Relaxed structures from a DFT study of F on C's site at the Si core of the basal 90° Shockley partial in SiC (P63mc)

They can include metastable forms and reference structures, such as a clean host or a free molecule. Learned potentials proposed many of the starting structures, and made any amorphous part.

The defect in the dipole's cell (C447FSi448, charge +1), relaxed in r2SCAN:
896
Lattice="19.5527 -20.1928 -1.5565 17.7566 20.1928 1.5522 0 0 12.3107" pbc="T T T"
Si 8.974 -2.386 -0.186
C 8.888 -5.505 -0.065
C 17.592 -17.959 -0.024
Si 19.384 -17.338 -0.016
C 19.462 -15.446 -0.015
Si 15.956 -14.778 -0.021
Si 21.251 -14.822 -0.014
C 15.975 -12.896 -0.017
C 21.286 -12.92 -0.014
Si 14.208 -12.271 -0.018
Si 19.516 -12.285 -0.014
Si 24.854 -12.31 -0.017
C 14.204 -10.401 -0.016
C 19.52 -10.395 -0.011
C 24.865 -10.397 -0.01
Si 12.428 -9.789 -0.018
Si 17.742 -9.763 -0.012
Si 23.083 -9.757 -0.008
Si 28.432 -9.757 -0.009
C 12.409 -7.917 -0.021
C 17.717 -7.872 -0.01
C 23.073 -7.844 -0.003
C 28.438 -7.823 0.004
Si 8.882 -7.354 -0.038
Si 14.168 -7.282 -0.013
Si 19.485 -7.242 -0.006
Si 24.854 -7.2 0.002
Si 30.228 -7.191 -0.004
C 14.127 -5.406 -0.008
C 19.43 -5.352 -0.002
C 24.822 -5.283 0.012
C 30.247 -5.257 -0.001
Si 10.643 -4.887 -0.02
Si 5.409 -4.814 -0.023
Si 15.87 -4.748 -0.004
Si 21.193 -4.71 0
Si 32.079 -4.681 -0.004
C 10.652 -3.056 -0.009
C 5.492 -2.927 -0.021
C 15.77 -2.857 0.004
C 21.079 -2.814 0.001
C 32.159 -2.775 -0.012
Si 13.985 -2.253 0.005
Si 3.793 -2.238 0.008
Si 19.258 -2.2 0.002
Si 24.626 -2.12 0.034
Si 30.382 -2.081 -0.024
C 13.783 -0.366 0.029
C 19.054 -0.314 0.005
C 36.023 -0.3 -0.016
Si 26.606 -4.615 0.057
C 26.542 -2.651 0.138
C 4.059 -0.346 0.068
Si 5.937 0.243 0.12
Si 11.99 0.23 0.071
Si 27.115 0.644 0.175
F 28.553 0.073 0.887
Si 9.407 0.205 1.201
C 8.072 -3.029 1.361
Si 25.134 0.504 1.446
Si 30.21 0.551 1.414
C 8.97 2.096 1.413
C 20.239 -17.978 1.527
C 22.124 -15.465 1.527
C 16.812 -15.427 1.518
Si 23.925 -14.851 1.521
Si 18.592 -14.804 1.522
C 13.324 -12.888 1.52
C 18.625 -12.91 1.524
C 23.955 -12.939 1.523
Si 16.86 -12.277 1.523
Si 22.18 -12.296 1.526
C 11.548 -10.414 1.521
C 16.86 -10.396 1.525
C 22.189 -10.396 1.529
C 27.539 -10.405 1.528
Si 9.772 -9.809 1.519
Si 15.084 -9.775 1.524
Si 20.407 -9.763 1.529
Si 25.759 -9.756 1.531
C 9.764 -7.946 1.508
C 15.06 -7.893 1.524
C 20.386 -7.864 1.532
C 25.757 -7.832 1.539
Si 11.527 -7.325 1.523
Si 16.821 -7.256 1.529
Si 22.16 -7.231 1.536
Si 27.543 -7.188 1.547
C 6.256 -5.458 1.514
C 11.507 -5.465 1.528
C 16.768 -5.371 1.534
C 22.109 -5.335 1.541
Si 8.029 -4.878 1.455
Si 13.239 -4.787 1.53
Si 18.52 -4.727 1.537
Si 23.878 -4.686 1.549
Si 29.353 -4.619 1.547
C 2.891 -2.872 1.539
C 13.165 -2.896 1.543
C 18.407 -2.834 1.541
Si 6.374 -2.359 1.524
Si 11.394 -2.31 1.526
Si 16.605 -2.216 1.545
Si 21.926 -2.181 1.546
Si 33.121 -2.167 1.525
C 1.351 -0.316 1.546
C 21.697 -0.297 1.539
C 33.383 -0.271 1.488
Si 19.892 0.327 1.546
Si 35.186 0.343 1.517
C 3.359 2.195 1.548
C 19.727 2.219 1.544
C 24.933 2.356 1.547
C 30.125 2.355 1.508
Si 5.188 2.797 1.542
Si 10.754 2.759 1.516
Si 16.152 2.823 1.548
Si 21.469 2.864 1.542
Si 31.911 2.942 1.516
C 5.253 4.698 1.535
C 10.689 4.662 1.532
C 16.068 4.714 1.543
C 21.398 4.746 1.544
C 31.937 4.805 1.526
Si 7.06 5.309 1.509
Si 12.47 5.319 1.541
Si 17.837 5.356 1.543
Si 23.148 5.399 1.547
Si 28.428 5.457 1.536
C 7.079 7.232 1.53
C 12.444 7.231 1.543
C 17.798 7.252 1.543
C 23.12 7.277 1.542
C 28.428 7.318 1.534
Si 10.655 7.858 1.541
Si 16.012 7.872 1.544
Si 21.342 7.885 1.542
Si 26.651 7.913 1.542
C 10.657 9.779 1.547
C 16.006 9.768 1.545
C 21.329 9.763 1.54
C 26.644 9.772 1.534
Si 14.228 10.407 1.547
Si 19.558 10.396 1.543
Si 24.867 10.381 1.536
C 24.865 12.248 1.532
C 19.572 12.286 1.544
Si 16.04 12.931 1.549
Si 21.347 12.897 1.541
C 21.389 14.779 1.541
Si 17.894 15.45 1.549
Si 16.262 17.996 1.548
C 27.538 -5.259 1.572
C 23.763 -2.788 1.557
C 29.387 -2.667 1.55
C 11.155 -0.42 1.593
C 16.39 -0.331 1.562
Si 3.159 0.303 1.564
Si 14.568 0.286 1.585
C 14.382 2.179 1.551
Si 26.673 2.978 1.589
C 26.673 4.831 1.564
C 14.249 12.315 1.552
C 16.095 14.827 1.551
C 18.007 17.347 1.553
Si 27.519 -2.125 1.769
C 6.748 -0.523 1.756
C 8.279 -0.527 2.47
Si 8.808 -2.358 2.904
Si 8.882 -7.341 3.042
C 8.877 -5.482 3.018
Si 10.616 -4.832 3.048
C 24.423 -0.258 3.022
C 30.782 -0.214 2.961
Si 32.581 0.379 3.029
Si 7.945 2.72 2.971
C 7.957 4.644 3.027
C 17.579 -17.961 3.055
Si 19.375 -17.339 3.062
C 19.456 -15.447 3.062
Si 15.952 -14.782 3.058
Si 21.247 -14.822 3.063
C 15.976 -12.899 3.061
C 21.284 -12.921 3.064
Si 14.208 -12.278 3.061
Si 19.513 -12.287 3.065
Si 24.856 -12.313 3.06
C 14.206 -10.406 3.062
C 19.519 -10.396 3.067
C 24.865 -10.4 3.068
Si 12.431 -9.795 3.059
Si 17.741 -9.766 3.066
Si 23.08 -9.763 3.07
Si 28.432 -9.759 3.07
C 12.416 -7.928 3.056
C 17.716 -7.874 3.068
C 23.066 -7.855 3.075
C 28.438 -7.827 3.084
Si 14.17 -7.283 3.061
Si 19.484 -7.244 3.072
Si 24.845 -7.216 3.08
Si 30.227 -7.195 3.08
C 14.13 -5.407 3.064
C 19.428 -5.354 3.077
C 24.806 -5.314 3.087
C 30.248 -5.263 3.087
Si 5.41 -4.819 3.063
Si 15.869 -4.746 3.073
Si 21.19 -4.713 3.08
Si 26.588 -4.669 3.12
Si 32.078 -4.683 3.077
C 5.497 -2.942 3.071
C 10.574 -2.937 3.056
C 15.767 -2.853 3.081
C 21.071 -2.819 3.083
C 32.16 -2.779 3.073
Si 3.788 -2.248 3.078
Si 13.976 -2.247 3.087
Si 19.255 -2.201 3.082
Si 24.644 -2.148 3.086
Si 30.381 -2.091 3.068
C 13.698 -0.365 3.142
C 3.977 -0.35 3.106
C 19.045 -0.316 3.077
C 36.011 -0.299 3.068
Si 5.77 0.24 3.144
Si 0.515 0.323 3.088
Si 17.244 0.312 3.089
Si 22.552 0.354 3.058
C 6.073 2.132 3.065
C 11.663 2.122 3.087
C 17.07 2.205 3.084
C 22.36 2.24 3.081
C 27.545 2.26 3.1
C 32.717 2.268 3.056
Si 2.496 2.832 3.089
Si 13.453 2.784 3.091
Si 18.824 2.843 3.081
Si 24.078 2.914 3.099
Si 34.501 2.879 3.066
Si 29.275 2.969 3.072
C 13.377 4.684 3.082
C 18.741 4.73 3.08
C 24.036 4.786 3.092
C 29.297 4.825 3.065
Si 9.761 5.281 3.066
Si 15.157 5.338 3.083
Si 20.5 5.373 3.081
Si 25.786 5.432 3.097
Si 31.07 5.433 3.07
C 9.759 7.212 3.078
C 15.121 7.242 3.083
C 20.463 7.26 3.08
C 25.772 7.299 3.083
Si 7.979 7.864 3.073
Si 13.333 7.864 3.084
Si 18.682 7.879 3.081
Si 23.995 7.899 3.08
Si 29.31 7.917 3.074
C 13.33 9.773 3.086
C 18.672 9.765 3.081
C 23.984 9.764 3.076
Si 11.551 10.425 3.086
Si 16.898 10.401 3.084
Si 22.212 10.388 3.079
C 16.918 12.299 3.086
C 22.217 12.268 3.078
C 11.565 12.355 3.092
Si 18.7 12.918 3.084
Si 23.99 12.866 3.071
Si 13.365 12.958 3.089
C 18.754 14.808 3.086
C 13.407 14.862 3.091
Si 20.54 15.427 3.083
Si 15.222 15.47 3.088
C 15.328 17.371 3.087
Si 18.915 17.98 3.092
C 26.494 -2.772 3.181
Si 11.82 0.221 3.188
Si 27.831 0.375 3.509
Si 8.342 0.213 4.292
C 8.058 -3.008 4.495
Si 29.945 0.521 4.471
C 8.799 2.082 4.502
C 20.237 -17.978 4.599
C 22.123 -15.464 4.601
C 16.807 -15.434 4.597
Si 18.588 -14.808 4.601
Si 23.924 -14.849 4.596
C 13.323 -12.893 4.599
C 18.624 -12.913 4.603
C 23.955 -12.938 4.599
Si 16.858 -12.28 4.602
Si 22.18 -12.297 4.603
C 11.549 -10.414 4.596
C 16.859 -10.398 4.604
C 22.189 -10.397 4.608
C 27.539 -10.408 4.605
Si 9.773 -9.81 4.592
Si 15.083 -9.774 4.6
Si 20.407 -9.763 4.607
Si 25.759 -9.758 4.61
C 9.764 -7.948 4.58
C 15.059 -7.891 4.602
C 20.387 -7.863 4.611
C 25.756 -7.835 4.618
Si 11.526 -7.323 4.586
Si 16.82 -7.256 4.607
Si 22.162 -7.23 4.614
Si 27.541 -7.19 4.63
C 6.257 -5.464 4.595
C 11.505 -5.459 4.581
C 16.767 -5.371 4.612
C 22.113 -5.332 4.62
Si 8.02 -4.869 4.554
Si 13.245 -4.798 4.604
Si 18.519 -4.727 4.615
Si 23.886 -4.682 4.627
Si 29.329 -4.605 4.622
C 2.893 -2.866 4.619
C 13.18 -2.918 4.614
C 18.405 -2.835 4.62
C 23.782 -2.777 4.632
C 29.32 -2.622 4.618
Si 11.414 -2.364 4.626
Si 6.378 -2.3 4.607
Si 16.606 -2.217 4.621
Si 21.932 -2.179 4.62
Si 33.121 -2.172 4.604
C 1.366 -0.317 4.635
C 16.403 -0.331 4.627
C 21.692 -0.297 4.588
C 33.352 -0.277 4.585
Si 14.593 0.288 4.642
Si 19.887 0.327 4.607
Si 35.165 0.342 4.604
Si 25.1 0.37 4.634
C 3.374 2.189 4.631
C 14.398 2.182 4.624
C 19.72 2.219 4.618
C 24.959 2.266 4.631
C 30.131 2.366 4.599
Si 10.685 2.686 4.599
Si 5.208 2.782 4.626
Si 16.16 2.826 4.622
Si 21.462 2.862 4.618
Si 26.681 2.919 4.648
Si 31.889 2.932 4.602
C 10.657 4.622 4.611
C 5.26 4.688 4.615
C 16.072 4.716 4.62
C 21.394 4.747 4.618
C 26.673 4.793 4.625
C 31.938 4.802 4.606
Si 7.067 5.295 4.589
Si 12.453 5.298 4.618
Si 17.839 5.357 4.62
Si 23.141 5.41 4.619
Si 28.427 5.434 4.616
C 7.082 7.224 4.607
C 12.436 7.219 4.62
C 17.799 7.252 4.62
C 23.116 7.283 4.617
C 28.427 7.303 4.612
Si 10.653 7.857 4.617
Si 16.013 7.873 4.621
Si 21.339 7.888 4.618
Si 26.653 7.909 4.616
C 10.657 9.778 4.623
C 16.006 9.768 4.622
C 21.328 9.764 4.618
C 26.644 9.768 4.61
Si 14.229 10.409 4.623
Si 19.557 10.396 4.62
Si 24.869 10.381 4.613
C 14.249 12.318 4.626
C 19.571 12.286 4.622
C 24.867 12.251 4.609
Si 16.04 12.933 4.625
Si 21.347 12.896 4.619
C 16.094 14.829 4.626
C 21.389 14.777 4.62
Si 17.893 15.452 4.625
C 18.005 17.351 4.629
Si 16.257 17.997 4.626
C 27.529 -5.26 4.654
Si 27.348 -2.092 4.729
C 6.596 -0.403 4.685
Si 3.187 0.298 4.663
C 11.025 -0.534 4.837
C 26.845 -0.269 4.899
C 9.483 -0.555 5.513
Si 8.974 -2.387 5.97
C 17.587 -17.963 6.128
Si 19.38 -17.34 6.138
C 19.459 -15.448 6.139
Si 15.944 -14.792 6.135
Si 21.249 -14.823 6.141
C 15.972 -12.904 6.139
C 21.285 -12.921 6.142
Si 14.208 -12.273 6.135
Si 19.514 -12.287 6.141
Si 24.855 -12.311 6.138
C 14.204 -10.401 6.137
C 19.519 -10.396 6.144
C 24.864 -10.399 6.147
Si 12.428 -9.79 6.135
Si 17.741 -9.765 6.142
Si 23.082 -9.759 6.147
Si 28.433 -9.763 6.148
C 12.409 -7.917 6.133
C 17.716 -7.873 6.145
Si 8.882 -7.354 6.117
Si 14.168 -7.282 6.141
Si 19.484 -7.242 6.149
Si 30.231 -7.204 6.147
C 8.889 -5.506 6.09
C 14.127 -5.406 6.147
C 30.256 -5.284 6.144
Si 10.643 -4.887 6.135
Si 5.409 -4.814 6.132
Si 32.079 -4.688 6.148
C 10.652 -3.056 6.146
C 5.492 -2.927 6.134
C 32.16 -2.781 6.138
Si 30.372 -2.112 6.133
C 24.216 -0.269 6.132
C 36.013 -0.302 6.135
C 30.653 -0.222 6.06
Si 22.475 0.348 6.143
Si 32.503 0.374 6.112
C 11.69 2.123 6.143
C 32.7 2.257 6.138
Si 7.957 2.724 6.09
Si 34.487 2.871 6.146
C 7.961 4.647 6.126
Si 9.761 5.284 6.146
Si 31.064 5.424 6.149
Si 7.979 7.863 6.15
Si 29.311 7.917 6.149
Si 23.991 12.864 6.15
C 23.071 -7.848 6.153
C 28.441 -7.834 6.161
Si 24.852 -7.206 6.157
C 19.429 -5.353 6.154
C 24.82 -5.294 6.169
Si 15.87 -4.748 6.151
Si 21.191 -4.71 6.157
Si 26.608 -4.635 6.215
C 15.771 -2.857 6.16
C 21.073 -2.814 6.159
Si 13.986 -2.253 6.16
Si 3.793 -2.239 6.163
Si 19.255 -2.199 6.159
Si 24.626 -2.126 6.196
C 13.784 -0.365 6.185
C 4.06 -0.346 6.222
C 19.051 -0.313 6.157
Si 11.991 0.23 6.227
Si 0.507 0.324 6.158
Si 17.236 0.312 6.169
C 6.104 2.14 6.182
C 17.067 2.204 6.164
C 22.344 2.242 6.153
C 27.514 2.333 6.219
Si 2.492 2.834 6.162
Si 13.465 2.796 6.154
Si 18.823 2.841 6.16
Si 24.063 2.929 6.151
Si 29.265 2.939 6.16
C 13.383 4.69 6.157
C 18.741 4.729 6.159
C 24.03 4.796 6.15
C 29.295 4.81 6.154
Si 15.16 5.341 6.158
Si 20.5 5.372 6.158
Si 25.787 5.426 6.161
C 9.76 7.214 6.155
C 15.124 7.243 6.159
C 20.463 7.26 6.157
C 25.773 7.295 6.153
Si 13.334 7.863 6.158
Si 18.682 7.878 6.159
Si 23.995 7.897 6.155
C 13.332 9.771 6.16
C 18.671 9.765 6.159
C 23.985 9.764 6.152
Si 11.554 10.42 6.162
Si 16.898 10.401 6.161
Si 22.211 10.387 6.156
C 11.569 12.343 6.166
C 16.917 12.3 6.163
C 22.217 12.267 6.156
Si 18.7 12.919 6.161
Si 13.366 12.954 6.166
C 18.753 14.81 6.163
C 13.411 14.857 6.167
Si 20.54 15.429 6.161
Si 15.223 15.469 6.165
C 15.328 17.37 6.164
Si 18.917 17.98 6.171
C 26.549 -2.708 6.298
Si 5.937 0.243 6.276
Si 27.155 0.528 6.573
Si 9.407 0.205 7.356
C 8.072 -3.029 7.517
Si 8.029 -4.878 7.611
C 33.372 -0.279 7.636
Si 25.06 0.533 7.583
C 8.97 2.096 7.568
C 20.242 -17.979 7.679
C 22.125 -15.465 7.681
C 16.813 -15.429 7.673
Si 23.925 -14.85 7.676
Si 18.592 -14.805 7.676
C 13.328 -12.879 7.675
C 18.626 -12.91 7.679
C 23.956 -12.938 7.679
Si 16.86 -12.277 7.676
Si 22.181 -12.295 7.681
C 11.549 -10.409 7.675
C 16.859 -10.396 7.679
C 22.19 -10.395 7.685
C 27.539 -10.407 7.685
Si 9.771 -9.808 7.673
Si 15.084 -9.774 7.677
Si 20.407 -9.762 7.684
Si 25.759 -9.756 7.687
C 9.763 -7.945 7.663
C 15.06 -7.892 7.679
C 20.387 -7.863 7.688
C 25.759 -7.833 7.695
Si 11.527 -7.325 7.678
Si 16.82 -7.256 7.684
Si 22.162 -7.229 7.691
Si 27.546 -7.192 7.704
C 6.256 -5.458 7.669
C 11.507 -5.465 7.683
C 16.768 -5.371 7.69
C 22.111 -5.333 7.697
C 27.554 -5.272 7.725
Si 13.239 -4.787 7.685
Si 18.52 -4.726 7.693
Si 23.882 -4.682 7.705
Si 29.381 -4.657 7.7
C 2.89 -2.872 7.693
C 13.166 -2.896 7.698
C 18.406 -2.833 7.698
C 23.762 -2.789 7.714
C 29.453 -2.759 7.699
Si 6.374 -2.359 7.679
Si 11.395 -2.31 7.681
Si 16.605 -2.216 7.702
Si 21.924 -2.178 7.702
Si 33.121 -2.171 7.678
C 11.156 -0.42 7.748
C 1.352 -0.317 7.696
C 16.391 -0.33 7.718
C 21.676 -0.296 7.696
Si 3.16 0.303 7.717
Si 14.568 0.286 7.741
Si 19.882 0.328 7.702
Si 35.175 0.339 7.666
Si 29.939 0.395 7.658
C 3.36 2.194 7.701
C 14.382 2.18 7.707
C 19.722 2.22 7.699
C 30.091 2.288 7.693
C 24.907 2.387 7.707
Si 5.188 2.797 7.697
Si 10.754 2.759 7.671
Si 16.153 2.823 7.703
Si 21.464 2.865 7.695
Si 31.866 2.898 7.683
Si 26.659 2.992 7.74
C 5.253 4.698 7.69
C 10.69 4.662 7.687
C 16.068 4.714 7.699
C 21.396 4.748 7.697
C 26.666 4.844 7.715
C 31.925 4.781 7.686
Si 7.06 5.309 7.665
Si 12.47 5.318 7.696
Si 17.838 5.356 7.698
Si 23.145 5.403 7.698
Si 28.427 5.459 7.687
C 7.079 7.231 7.685
C 12.445 7.23 7.698
C 17.798 7.251 7.698
C 23.119 7.28 7.695
C 28.427 7.321 7.687
Si 10.656 7.856 7.696
Si 16.012 7.872 7.699
Si 21.341 7.887 7.696
Si 26.651 7.914 7.69
C 10.659 9.777 7.701
C 16.006 9.768 7.7
C 21.328 9.764 7.695
C 26.643 9.773 7.686
Si 14.228 10.406 7.701
Si 19.557 10.396 7.698
Si 24.866 10.381 7.69
C 24.865 12.248 7.687
C 14.248 12.315 7.704
C 19.571 12.287 7.699
Si 16.039 12.932 7.702
Si 21.347 12.897 7.695
C 16.093 14.827 7.703
C 21.389 14.779 7.696
Si 17.892 15.45 7.703
C 18.004 17.347 7.706
Si 16.257 17.996 7.702
Si 27.657 -2.102 7.79
C 6.748 -0.523 7.911
C 28.175 -0.248 7.898
C 8.279 -0.527 8.625
Si 8.808 -2.358 9.06
C 30.839 -0.241 9.145
Si 7.945 2.72 9.127
C 17.593 -17.96 9.206
Si 19.383 -17.337 9.215
C 19.461 -15.445 9.216
Si 15.961 -14.773 9.212
Si 21.249 -14.82 9.218
C 15.98 -12.892 9.217
C 21.285 -12.919 9.219
Si 14.212 -12.27 9.214
Si 19.515 -12.285 9.219
Si 24.857 -12.311 9.216
C 14.206 -10.401 9.217
C 19.52 -10.394 9.222
C 24.866 -10.398 9.225
Si 12.431 -9.793 9.214
Si 17.741 -9.764 9.22
Si 23.083 -9.757 9.225
Si 28.432 -9.758 9.228
C 12.416 -7.926 9.212
C 17.716 -7.873 9.223
C 23.073 -7.845 9.23
C 28.44 -7.826 9.243
Si 8.881 -7.341 9.198
Si 14.17 -7.283 9.217
Si 19.485 -7.242 9.227
Si 24.855 -7.201 9.233
Si 30.232 -7.201 9.241
C 8.877 -5.481 9.173
C 14.13 -5.406 9.22
C 19.429 -5.353 9.232
C 24.826 -5.289 9.24
Si 5.41 -4.819 9.218
Si 10.616 -4.832 9.203
Si 15.869 -4.746 9.228
Si 21.192 -4.71 9.235
Si 32.087 -4.693 9.235
C 5.497 -2.941 9.226
C 10.574 -2.937 9.211
C 15.767 -2.853 9.237
C 21.073 -2.817 9.24
C 32.184 -2.795 9.235
Si 3.788 -2.248 9.233
Si 13.976 -2.247 9.243
Si 19.255 -2.2 9.238
Si 24.668 -2.127 9.218
Si 30.417 -2.103 9.225
C 19.045 -0.315 9.238
C 36.021 -0.301 9.212
C 24.377 -0.245 9.162
Si 0.52 0.322 9.238
Si 17.244 0.312 9.247
Si 22.533 0.358 9.211
Si 32.586 0.367 9.185
C 6.073 2.132 9.22
C 11.663 2.122 9.242
C 17.07 2.205 9.24
C 22.35 2.245 9.238
C 32.724 2.259 9.213
Si 2.497 2.832 9.243
Si 13.453 2.784 9.246
Si 18.823 2.844 9.237
Si 24.061 2.936 9.249
Si 34.5 2.876 9.218
Si 29.286 3.011 9.221
C 7.957 4.644 9.182
C 13.378 4.684 9.237
C 18.742 4.73 9.237
C 24.029 4.803 9.249
C 29.304 4.857 9.222
Si 9.761 5.281 9.222
Si 15.157 5.337 9.239
Si 20.5 5.374 9.236
Si 31.076 5.444 9.223
Si 25.778 5.455 9.243
C 9.76 7.212 9.233
C 15.122 7.241 9.238
C 20.464 7.261 9.236
C 25.769 7.315 9.234
Si 7.979 7.864 9.229
Si 13.333 7.864 9.239
Si 18.683 7.879 9.236
Si 23.992 7.904 9.234
Si 29.312 7.924 9.226
C 13.331 9.772 9.241
C 18.671 9.766 9.237
C 23.982 9.769 9.231
Si 11.552 10.423 9.242
Si 16.898 10.401 9.238
Si 22.21 10.39 9.234
C 11.566 12.35 9.249
C 16.917 12.3 9.24
C 22.216 12.269 9.234
Si 18.699 12.918 9.239
Si 23.989 12.867 9.226
Si 13.365 12.954 9.244
C 18.753 14.808 9.24
C 13.409 14.857 9.245
Si 20.54 15.427 9.238
Si 15.222 15.469 9.243
C 15.329 17.368 9.241
Si 18.915 17.979 9.245
C 30.259 -5.279 9.253
Si 26.615 -4.622 9.251
C 26.565 -2.687 9.267
C 13.698 -0.365 9.297
C 3.976 -0.35 9.261
Si 5.77 0.24 9.299
Si 11.82 0.221 9.343
C 27.537 2.382 9.284
Si 27.893 0.573 9.574
Si 8.341 0.214 10.447
Si 30.013 0.557 10.597
Si 9.772 -9.808 10.749
C 9.764 -7.946 10.736
Si 11.526 -7.322 10.742
C 11.505 -5.459 10.736
Si 8.02 -4.869 10.71
C 8.058 -3.008 10.65
C 33.407 -0.281 10.724
Si 25.085 0.392 10.733
C 8.798 2.082 10.658
C 30.161 2.405 10.746
Si 7.067 5.295 10.744
C 20.24 -17.976 10.756
C 22.125 -15.463 10.756
C 16.817 -15.425 10.751
Si 18.596 -14.803 10.756
Si 23.924 -14.848 10.751
C 13.326 -12.88 10.752
C 18.627 -12.909 10.758
C 23.955 -12.937 10.754
Si 16.862 -12.274 10.756
Si 22.181 -12.294 10.758
C 11.549 -10.41 10.754
C 16.86 -10.394 10.759
C 22.19 -10.393 10.762
C 27.538 -10.406 10.762
Si 15.084 -9.772 10.757
Si 20.408 -9.76 10.762
Si 25.76 -9.753 10.764
C 15.059 -7.89 10.758
C 20.39 -7.86 10.765
C 25.759 -7.826 10.773
Si 16.82 -7.255 10.762
Si 22.166 -7.225 10.769
Si 27.541 -7.174 10.782
C 6.257 -5.464 10.75
C 16.767 -5.371 10.767
C 22.12 -5.326 10.774
C 27.529 -5.228 10.804
Si 13.245 -4.798 10.759
Si 18.52 -4.727 10.771
Si 23.895 -4.671 10.777
Si 29.335 -4.591 10.777
C 2.893 -2.866 10.774
C 13.18 -2.918 10.77
C 18.406 -2.834 10.776
C 23.802 -2.766 10.775
C 29.335 -2.599 10.774
Si 11.414 -2.364 10.782
Si 6.378 -2.299 10.762
Si 16.606 -2.217 10.777
Si 21.94 -2.176 10.772
Si 33.137 -2.172 10.759
C 6.596 -0.403 10.841
C 1.367 -0.316 10.789
C 16.403 -0.331 10.784
C 21.7 -0.294 10.754
Si 3.187 0.298 10.818
Si 14.593 0.288 10.798
Si 19.89 0.328 10.769
Si 35.195 0.341 10.751
C 3.374 2.189 10.786
C 14.398 2.182 10.78
C 19.721 2.219 10.776
C 24.96 2.29 10.778
Si 10.684 2.686 10.755
Si 5.208 2.783 10.781
Si 16.16 2.826 10.779
Si 21.461 2.865 10.776
Si 26.662 3.008 10.787
Si 31.915 2.95 10.75
C 10.656 4.622 10.767
C 5.26 4.688 10.77
C 16.072 4.716 10.776
C 21.395 4.749 10.776
C 31.95 4.818 10.76
C 26.661 4.852 10.782
Si 12.453 5.298 10.773
Si 17.84 5.358 10.776
Si 23.141 5.415 10.779
Si 28.427 5.464 10.765
C 7.082 7.224 10.763
C 12.436 7.22 10.775
C 17.8 7.253 10.776
C 23.116 7.287 10.776
C 28.427 7.324 10.767
Si 10.653 7.858 10.773
Si 16.014 7.873 10.776
Si 21.339 7.89 10.775
Si 26.65 7.917 10.772
C 10.657 9.779 10.78
C 16.006 9.768 10.777
C 21.327 9.766 10.773
C 26.642 9.774 10.766
Si 14.229 10.408 10.779
Si 19.556 10.396 10.776
Si 24.867 10.384 10.768
C 14.249 12.317 10.783
C 19.57 12.286 10.777
C 24.866 12.253 10.764
Si 16.04 12.932 10.78
Si 21.346 12.897 10.774
C 16.094 14.827 10.781
C 21.388 14.778 10.775
Si 17.893 15.451 10.781
C 18.007 17.349 10.784
Si 16.26 17.996 10.78
Si 27.375 -2.06 10.856
C 26.871 -0.218 10.885
C 11.025 -0.534 10.992
C 9.483 -0.555 11.668
C 30.773 -0.192 12.177
Si 32.592 0.382 12.235
Si 7.956 2.724 12.245
C 24.27 -0.254 12.285
Si 0.513 0.325 12.316
Si 17.238 0.312 12.326
Si 22.501 0.352 12.303
C 6.103 2.141 12.337
C 11.69 2.123 12.298
C 17.068 2.204 12.321
C 22.352 2.244 12.311
C 32.731 2.271 12.287
C 27.522 2.409 12.333
Si 2.494 2.835 12.318
Si 13.465 2.796 12.31
Si 18.824 2.841 12.317
Si 24.07 2.926 12.31
Si 34.511 2.881 12.297
Si 29.286 2.99 12.275
C 7.961 4.647 12.282
C 13.382 4.691 12.312
C 18.741 4.729 12.315
C 24.033 4.793 12.312
C 29.3 4.841 12.302
Si 9.761 5.285 12.301
Si 15.16 5.341 12.313
Si 20.5 5.372 12.315
Si 25.783 5.44 12.327
Si 31.074 5.443 12.297
C 9.76 7.215 12.31
C 15.123 7.243 12.314
C 20.463 7.26 12.314
C 25.771 7.305 12.316
Si 7.979 7.865 12.306
Si 13.334 7.863 12.313
Si 18.682 7.879 12.315
Si 23.994 7.901 12.314
Si 29.311 7.924 12.306
C 13.332 9.771 12.317
C 18.672 9.765 12.315
C 23.984 9.767 12.309
Si 11.554 10.421 12.321
Si 16.898 10.401 12.317
Si 22.211 10.389 12.312
C 11.57 12.345 12.33
C 16.917 12.3 12.319
C 22.216 12.268 12.311
Si 18.7 12.918 12.317
Si 23.99 12.864 12.306
Si 13.367 12.954 12.325
C 18.753 14.809 12.319
C 13.414 14.856 12.329
Si 20.541 15.429 12.317
Si 15.226 15.467 12.323
C 15.339 17.365 12.323
Si 18.918 17.98 12.326
